Relaxed crystal structures

Ag2MgGeSe4 (I-4), relaxed in r2SCAN:
{"group": "I-4", "cell": {"a": 6.027, "c": 11.381}, "sites": [["Ag", "2a", 0, 0, 0], ["Ag", "2c", 0, 0.5, 0.25], ["Mg", "2b", 0, 0, 0.5], ["Ge", "2d", 0, 0.5, 0.75], ["Se", "8g", 0.2241, 0.267, 0.6302]]}

Na2MgGeO4 (Pc), relaxed in r2SCAN:
{"group": "Pc", "cell": {"a": 5.33, "b": 5.625, "c": 8.89, "beta": 126.78}, "sites": [["Na", "2a", 0, 0.1731, 0], ["Na", "2a", 0.2534, 0.3204, 0.7554], ["Mg", "2a", 0.7367, 0.3165, 0.2499], ["Ge", "2a", 0.4853, 0.1833, 0.5027], ["O", "2a", 0.1305, 0.2072, 0.4749], ["O", "2a", 0.4243, 0.2938, 0.2982], ["O", "2a", 0.5942, 0.1187, 0.031], ["O", "2a", 0.7715, 0.3477, 0.704]]}

Li2MgGeO4 (Pmn21), relaxed in r2SCAN:
{"group": "Pmn2_1", "cell": {"a": 6.305, "b": 5.464, "c": 4.982}, "sites": [["Li", "4b", 0.2491, 0.1672, 0], ["Mg", "2a", 0, 0.332, 0.4996], ["Ge", "2a", 0, 0.6736, 0.0073], ["O", "2a", 0, 0.3666, 0.8953], ["O", "2a", 0, 0.6695, 0.3609], ["O", "4b", 0.2307, 0.8238, 0.8951]]}

MgGeN2 (I-42d), relaxed in r2SCAN:
{"group": "I-42d", "cell": {"a": 4.681, "c": 8.559}, "sites": [["Mg", "4a", 0, 0, 0], ["Ge", "4b", 0, 0, 0.5], ["N", "8d", 0.2889, 0.25, 0.125]]}

Mg3Ge2O5(OH)4 (P31m), relaxed in r2SCAN:
{"group": "P31m", "cell": {"a": 5.424, "c": 7.455}, "sites": [["Mg", "3c", 0.33, 0, 0], ["Ge", "2b", "1/3", "2/3", 0.3867], ["O", "1a", 0, 0, 0.1503], ["O", "2b", "1/3", "2/3", 0.1567], ["O", "3c", 0.5756, 0, 0.4812], ["O", "3c", 0.6644, 0, 0.8736], ["H", "1a", 0, 0, 0.2789], ["H", "3c", 0.6564, 0, 0.7445]]}

MgGa2GeN4 (I-4), relaxed in r2SCAN:
{"group": "I-4", "cell": {"a": 4.502, "c": 9.086}, "sites": [["Ga", "2a", 0, 0, 0], ["Ga", "2c", 0, 0.5, 0.25], ["Mg", "2b", 0, 0, 0.5], ["Ge", "2d", 0, 0.5, 0.75], ["N", "8g", 0.2512, 0.2683, 0.6318]]}
